Relaxed structures: P42/mnm SnO2(110) on P-4m2 Ga2AsP(100) [zincblende (110)]

3 cells of SnO2(110) on 3 of Ga2AsP(100), with [1-10] along [011]; the film is strained by +1.2% and −0.2% in the plane and +0.2% along its normal. The learned potential PET-MAD placed the film on the substrate, for up to three pairs of terminations. DFT then relaxed up to 6 Å on each side of the interface, with the rest of the substrate held and the rest of the film rigid, and the same atoms of each slab alone.

The strained slab of P42/mnm SnO2(110) alone (72 O and 36 Sn atoms), relaxed in r2SCAN+rVV10:
108
Lattice="3.9122 5.5611 0 -7.8245 5.5611 0 0 0 33.6" pbc="T T F"
O 1.951 3.482 7.057
O -0.657 5.336 7.057
O -3.265 7.19 7.057
O -0.583 2.657 8.243
Sn 0.647 4.409 8.223
O -3.191 4.511 8.243
O 1.877 6.161 8.245
Sn -1.961 6.263 8.223
O -5.799 6.365 8.243
O -0.731 8.015 8.245
Sn -4.569 8.117 8.223
O -3.339 9.868 8.245
Sn -0.005 0.702 8.489
Sn -2.613 2.555 8.489
Sn -5.221 4.409 8.489
O 1.951 3.482 9.671
O -0.657 5.336 9.671
O -3.265 7.189 9.671
O -0.003 0.704 10.478
O -2.611 2.558 10.478
O -5.219 4.412 10.478
Sn 1.952 3.485 11.711
Sn -0.656 5.339 11.711
Sn -3.264 7.193 11.711
Sn -1.307 1.631 11.8
O -0.122 3.322 11.762
Sn -3.916 3.485 11.8
O -2.73 5.176 11.762
Sn -6.524 5.339 11.8
O 1.418 5.502 11.762
O -5.338 7.03 11.762
O -1.191 7.356 11.762
O -3.799 9.209 11.762
O -0.002 0.705 13.057
O -2.61 2.559 13.057
O -5.219 4.413 13.057
O 1.954 3.486 13.809
O -0.654 5.34 13.809
O -3.262 7.194 13.809
Sn -0.002 0.708 15.116
Sn -2.61 2.562 15.116
O -0.548 2.716 15.117
Sn -5.218 4.415 15.116
Sn 0.651 4.415 15.116
O -3.156 4.57 15.117
O 1.847 6.114 15.115
Sn -1.957 6.269 15.116
O -5.764 6.424 15.117
O -0.762 7.968 15.115
Sn -4.566 8.122 15.116
O -3.37 9.822 15.115
O 1.954 3.486 16.423
O -0.654 5.34 16.423
O -3.262 7.193 16.423
O -0.002 0.706 17.175
O -2.61 2.559 17.175
O -5.218 4.413 17.175
Sn -1.305 1.634 18.483
O -0.11 3.334 18.482
Sn -3.913 3.488 18.483
Sn 1.954 3.489 18.482
O -2.718 5.188 18.482
Sn -6.522 5.342 18.483
Sn -0.654 5.342 18.482
O 1.408 5.497 18.483
O -5.326 7.041 18.482
Sn -3.262 7.196 18.482
O -1.2 7.351 18.483
O -3.808 9.204 18.483
O -0.002 0.705 19.79
O -2.61 2.559 19.79
O -5.219 4.413 19.79
O 1.954 3.486 20.541
O -0.654 5.34 20.541
O -3.262 7.194 20.541
O -0.54 2.719 21.839
Sn 0.649 4.412 21.798
O -3.148 4.572 21.839
O 1.836 6.105 21.836
Sn -1.959 6.266 21.798
O -5.756 6.426 21.839
O -0.772 7.959 21.836
Sn -4.567 8.119 21.798
O -3.38 9.813 21.836
Sn -0.004 0.704 21.884
Sn -2.612 2.558 21.884
Sn -5.22 4.411 21.884
O 1.952 3.483 23.117
O -0.656 5.337 23.117
O -3.265 7.191 23.117
O -0.005 0.7 23.932
O -2.613 2.553 23.932
O -5.221 4.407 23.932
Sn 1.95 3.481 25.114
Sn -0.658 5.335 25.114
Sn -3.267 7.188 25.114
Sn -1.31 1.627 25.375
O -0.08 3.38 25.367
Sn -3.918 3.481 25.375
O -2.688 5.233 25.367
Sn -6.526 5.335 25.375
O 1.371 5.434 25.375
O -5.296 7.087 25.367
O -1.237 7.288 25.375
O -3.846 9.141 25.375
O -0.007 0.7 26.543
O -2.615 2.553 26.543
O -5.224 4.407 26.543

The interface (18 As, 36 Ga, 72 O, 18 P and 36 Sn atoms), relaxed in r2SCAN+rVV10:
180
Lattice="3.9122 5.5611 0 -7.8245 5.5611 0 0 0 56" pbc="T T F"
P -1.956 2.947 6.715
P 1.956 2.947 6.715
P -1.956 8.508 6.715
Ga -0.001 1.808 7.257
Ga -3.914 7.369 7.257
Ga -0.001 7.369 7.257
Ga -1.951 4.116 8.783
Ga 1.961 4.116 8.783
As -3.907 5.553 8.827
As 0.005 5.552 8.827
Ga -1.951 9.678 8.783
As -3.907 11.114 8.827
Ga 0.002 1.443 10.798
P -1.955 2.796 10.784
P 1.958 2.796 10.784
Ga -3.91 7.005 10.798
Ga 0.002 7.005 10.798
P -1.955 8.357 10.784
As 0 0 12.745
Ga -1.956 4.122 12.745
Ga 1.956 4.122 12.745
As -3.912 5.561 12.745
As 0 5.561 12.745
Ga -1.956 9.683 12.745
Ga 0 1.439 14.701
P -1.956 2.781 14.701
P 1.956 2.781 14.701
Ga -3.912 7 14.701
Ga 0 7 14.701
P -1.956 8.342 14.701
As 0 0 16.657
Ga -1.956 4.122 16.657
Ga 1.956 4.122 16.657
As -3.912 5.561 16.657
As 0 5.561 16.657
Ga -1.956 9.683 16.657
Ga 0 1.439 18.613
P -1.956 2.781 18.613
P 1.956 2.781 18.613
Ga -3.912 7 18.613
Ga 0 7 18.613
P -1.956 8.342 18.613
As 0 0 20.569
Ga -1.956 4.122 20.569
Ga 1.956 4.122 20.569
As -3.912 5.561 20.569
As 0 5.561 20.569
Ga -1.956 9.683 20.569
Ga 0 1.439 22.525
P -1.956 2.781 22.525
P 1.956 2.781 22.525
Ga -3.912 7 22.525
Ga 0 7 22.525
P -1.956 8.342 22.525
Ga -5.814 4.174 24.441
Ga -1.994 4.099 24.476
Ga 1.934 4.133 24.478
As -0.042 5.536 24.508
As -3.874 5.62 24.487
As -3.913 11.112 24.49
Ga -0.031 1.504 26.404
P -2.069 2.678 26.377
Ga -3.806 7.147 26.387
P -5.859 8.33 26.403
P -1.847 8.466 26.42
Ga -0.091 6.877 26.546
Ga -5.613 4.552 28.132
As -3.992 10.995 28.207
Ga -2.134 3.969 28.314
As -3.651 5.933 28.418
Ga 1.871 3.919 28.453
As -0.13 5.308 28.478
O -2.546 2.696 29.751
O 0.062 0.664 29.866
O -5.416 4.11 29.949
Sn 1.95 3.35 31.05
Sn -1.325 1.61 31.149
Sn -3.296 7.027 31.141
O -1.23 7.264 31.129
O -0.149 3.273 31.19
Sn -3.929 3.386 31.163
O -2.689 5.058 31.222
Sn -0.591 5.309 31.156
O 1.473 5.471 31.231
O -5.348 6.864 31.209
O -3.787 9.04 31.193
Sn -6.546 5.189 31.295
O -0.022 0.652 32.459
O -2.661 2.445 32.453
O -5.176 4.31 32.508
O 1.947 3.384 33.16
O -0.636 5.279 33.205
O -3.258 7.084 33.202
Sn -0.004 0.625 34.516
Sn -2.616 2.464 34.514
O -0.552 2.628 34.496
Sn -5.208 4.323 34.536
Sn 0.66 4.321 34.485
O -3.142 4.468 34.526
O 1.849 6.026 34.521
Sn -1.956 6.174 34.513
O -5.763 6.328 34.51
O -0.765 7.878 34.529
Sn -4.569 8.033 34.48
O -3.371 9.739 34.482
O 1.956 3.396 35.809
O -0.652 5.25 35.809
O -3.26 7.103 35.809
O 0 0.616 36.561
O -2.608 2.469 36.561
O -5.216 4.323 36.561
Sn -1.303 1.544 37.868
O -0.107 3.244 37.868
Sn -3.911 3.398 37.868
Sn 1.957 3.398 37.868
O -2.715 5.098 37.868
Sn -6.519 5.252 37.868
Sn -0.652 5.252 37.868
O 1.411 5.407 37.869
O -5.323 6.951 37.868
Sn -3.26 7.106 37.868
O -1.197 7.261 37.869
O -3.806 9.114 37.869
O 0 0.615 39.175
O -2.608 2.469 39.175
O -5.216 4.323 39.175
O 1.956 3.396 39.927
O -0.652 5.25 39.927
O -3.26 7.104 39.927
Sn 0 0.618 41.235
Sn -2.608 2.472 41.235
O -0.545 2.626 41.235
Sn -5.216 4.325 41.235
Sn 0.653 4.325 41.235
O -3.154 4.48 41.235
O 1.849 6.024 41.234
Sn -1.955 6.179 41.235
O -5.762 6.334 41.235
O -0.759 7.878 41.234
Sn -4.563 8.032 41.235
O -3.367 9.732 41.234
O 1.956 3.396 42.542
O -0.652 5.25 42.542
O -3.26 7.103 42.542
O 0 0.616 43.294
O -2.608 2.469 43.294
O -5.216 4.323 43.294
Sn -1.305 1.541 44.551
O -0.117 3.235 44.588
Sn -3.913 3.395 44.551
Sn 1.955 3.394 44.637
O -2.725 5.089 44.588
Sn -6.521 5.249 44.551
Sn -0.654 5.248 44.637
O 1.419 5.409 44.592
O -5.334 6.942 44.588
Sn -3.262 7.102 44.637
O -1.189 7.263 44.592
O -3.797 9.117 44.592
O -0.002 0.613 45.87
O -2.61 2.466 45.87
O -5.218 4.32 45.87
O 1.954 3.39 46.684
O -0.654 5.244 46.684
O -3.263 7.098 46.684
Sn -0.004 0.61 47.866
Sn -2.612 2.464 47.866
Sn -5.22 4.318 47.866
O -0.583 2.563 48.127
Sn 0.649 4.318 48.128
O -3.191 4.417 48.127
O 1.879 6.07 48.119
Sn -1.96 6.172 48.128
O -5.799 6.271 48.127
O -0.729 7.924 48.119
Sn -4.568 8.025 48.128
O -3.337 9.778 48.119
O 1.951 3.39 49.295
O -0.657 5.244 49.295
O -3.265 7.098 49.295
